Relaxed structures from a DFT study of the aqueous cleavage of the Ga-P bond of Ga(OH)2(H2O)-PH2 (a cluster model of GaP) by water; 6 further explicit waters, hydrolysis

They can include metastable forms and fragments. Learned potentials proposed many of the starting structures.

The reactants' complex (1 Ga, 20 H, 10 O and 1 P atoms, singlet), relaxed in B3LYP-D4 in a continuum of water:
32
pbc="F F F"
O 0.025 1.06 2.599
Ga -1.317 0.934 1.299
O -0.287 1.687 -0.183
O -0.801 0.966 -2.631
P -3.342 2.078 1.518
O -1.498 -0.869 0.768
O 0.819 -2.409 -1.949
O 0.852 -2.273 0.806
O 1.817 0.05 -2.726
O -1.831 -1.441 -1.825
O 2.334 1.297 -0.234
O 2.275 -0.181 2
H -0.331 0.993 3.497
H -0.564 1.436 -1.128
H -1.277 0.116 -2.478
H 0.131 0.686 -2.809
H -2.857 2.998 2.488
H -3.858 1.168 2.483
H -0.013 -1.791 0.836
H -2.174 -1.317 1.299
H 0.71 1.578 -0.153
H -0.133 -2.191 -2.046
H 0.946 -2.397 -0.968
H 1.478 -1.647 1.228
H 2.095 0.467 -1.883
H 1.538 -0.863 -2.467
H -2.694 -1.845 -1.997
H -1.797 -1.247 -0.846
H 2.487 0.764 0.591
H 2.892 2.086 -0.155
H 2.922 -0.174 2.72
H 1.451 0.278 2.346

The products' complex (1 Ga, 20 H, 10 O and 1 P atoms, singlet), relaxed in B3LYP-D4 in a continuum of water:
32
pbc="F F F"
O 0.629 -2.591 1.669
Ga 0.023 -1.848 0.092
O -1.451 -0.771 0.463
O -0.186 -2.977 -1.354
P 0.506 3.467 0.314
O 0.477 0.635 -2.603
O 1.202 -0.455 3.296
O -1.197 0.798 2.674
O 1.385 -0.662 -0.563
O -0.098 -1.781 -3.774
O 2.465 0.826 1.267
O -1.94 1.127 -1.409
H 1.338 -3.235 1.524
H -2.258 -1.297 0.574
H -0.899 -3.62 -1.227
H 0.258 -0.166 -3.142
H 0.355 3.559 -1.093
H -0.88 3.352 0.592
H -0.395 0.928 -2.24
H 1.084 -0.092 -1.356
H 0.34 0.018 3.214
H 1.052 -1.288 2.783
H -1.332 0.232 1.87
H -1.942 0.589 3.257
H 1.824 -0.062 0.132
H -2.038 1.975 -0.952
H -0.978 -1.818 -4.177
H -0.188 -2.262 -2.907
H 2.005 1.681 1.154
H 2.057 0.417 2.078
H 0.575 4.866 0.536
H -1.794 0.457 -0.69

An intermediate (1 Ga, 20 H, 10 O and 1 P atoms, singlet), relaxed in B3LYP-D4 in a continuum of water:
32
pbc="F F F"
O -1.46 -1.081 -0.643
Ga 0.004 -1.13 0.503
O 0.851 0.512 0.478
O -0.614 -1.66 2.168
P 1.588 -2.772 -0.323
O 0.402 1.823 2.885
O -0.71 0.255 -2.909
O 1.909 -0.735 -2.99
O 3.165 0.606 -0.86
O -0.56 2.351 -1.002
O -2.055 0.606 2.851
O -2.844 1.106 0.193
H -1.607 -0.261 2.696
H 0.782 0.969 1.35
H 0.106 -1.797 2.803
H 0.009 1.723 -0.49
H 1.253 -3.378 -1.543
H 1.754 -3.861 0.55
H 0.328 2.779 2.748
H -0.532 1.494 2.931
H -0.63 1.115 -2.441
H -1.041 -0.332 -2.187
H 0.995 -0.368 -2.979
H 2.896 -2.306 -0.517
H 2.336 0.619 -0.308
H 2.382 -0.245 -2.282
H 3.345 1.535 -1.068
H -1.454 2.149 -0.658
H -2.426 0.835 1.97
H -1.929 -1.928 -0.688
H -3.774 1.119 -0.076
H -2.469 0.259 -0.161
